Relaxed surfaces of Bi2TiO5 (Cmc21)

Miller indices refer to the conventional cell with roughly a = 15.8 Å, b = 5.6 Å, c = 5.5 Å. A slab's termination, or an adsorbate's site, needn't be the most stable one. Unless it was free, the lattice is the bulk crystal's, which may come from another functional.

A (100) slab (16 Bi, 40 O and 8 Ti atoms), relaxed in r2SCAN with the first 28 atoms held:
64
Lattice="5.562 0 0 0 11.193 0 0 0 30.6389" pbc="T T F"
O 3.376 1.977 12.324
O 0.595 3.619 12.324
O 3.376 7.574 12.324
O 0.595 9.216 12.324
O 1.262 0.445 13.822
Ti 3.001 1.071 13.822
Ti 0.22 4.526 13.822
O 4.043 5.151 13.822
O 1.262 6.042 13.822
Ti 3.001 6.667 13.822
Ti 0.22 10.122 13.822
O 4.043 10.748 13.822
O 3.376 1.977 15.319
O 0.595 3.619 15.319
O 3.376 7.574 15.319
O 0.595 9.216 15.319
Bi 5.521 1.644 16.521
Bi 2.74 3.953 16.521
Bi 5.521 7.24 16.521
Bi 2.74 9.549 16.521
O 1.56 2.632 17.74
O 4.341 2.964 17.74
O 1.56 8.229 17.74
O 4.341 8.561 17.74
O 4.341 0.166 17.873
O 1.56 5.43 17.873
O 4.341 5.762 17.873
O 1.56 11.027 17.873
O 0.334 7.053 7.789
O 3.115 9.737 7.789
Bi 2.565 0.646 8.398
Bi 5.346 4.95 8.398
Bi 2.377 7.142 8.405
Bi 5.158 9.647 8.405
O 4.407 0.368 9.34
O 1.626 5.228 9.34
O 1.754 2.397 9.81
O 4.535 3.2 9.81
O 4.187 5.917 9.831
O 1.406 10.872 9.831
O 1.603 8.091 10.083
O 4.384 8.698 10.083
Bi 5.555 1.715 10.936
Bi 2.774 3.881 10.937
Bi 5.35 7.189 11.232
Bi 2.569 9.6 11.232
Bi 0.05 4.269 18.993
Bi 0.074 9.817 19.006
Bi 2.98 1.105 19.205
Bi 2.685 6.72 19.198
O 3.609 10.406 20.343
O 4.637 2.209 20.413
O 2.184 4.856 20.424
O 0.923 7.7 20.388
Ti 3.741 10.154 22.139
Ti 4.644 2.395 22.178
Ti 1.941 4.574 22.187
Ti 0.992 7.963 22.152
O 0.678 3.282 22.415
O 4.97 8.855 22.447
O 2.183 9.298 22.542
O 4.184 0.66 22.731
O 3.458 3.691 22.683
O 1.47 6.278 22.776
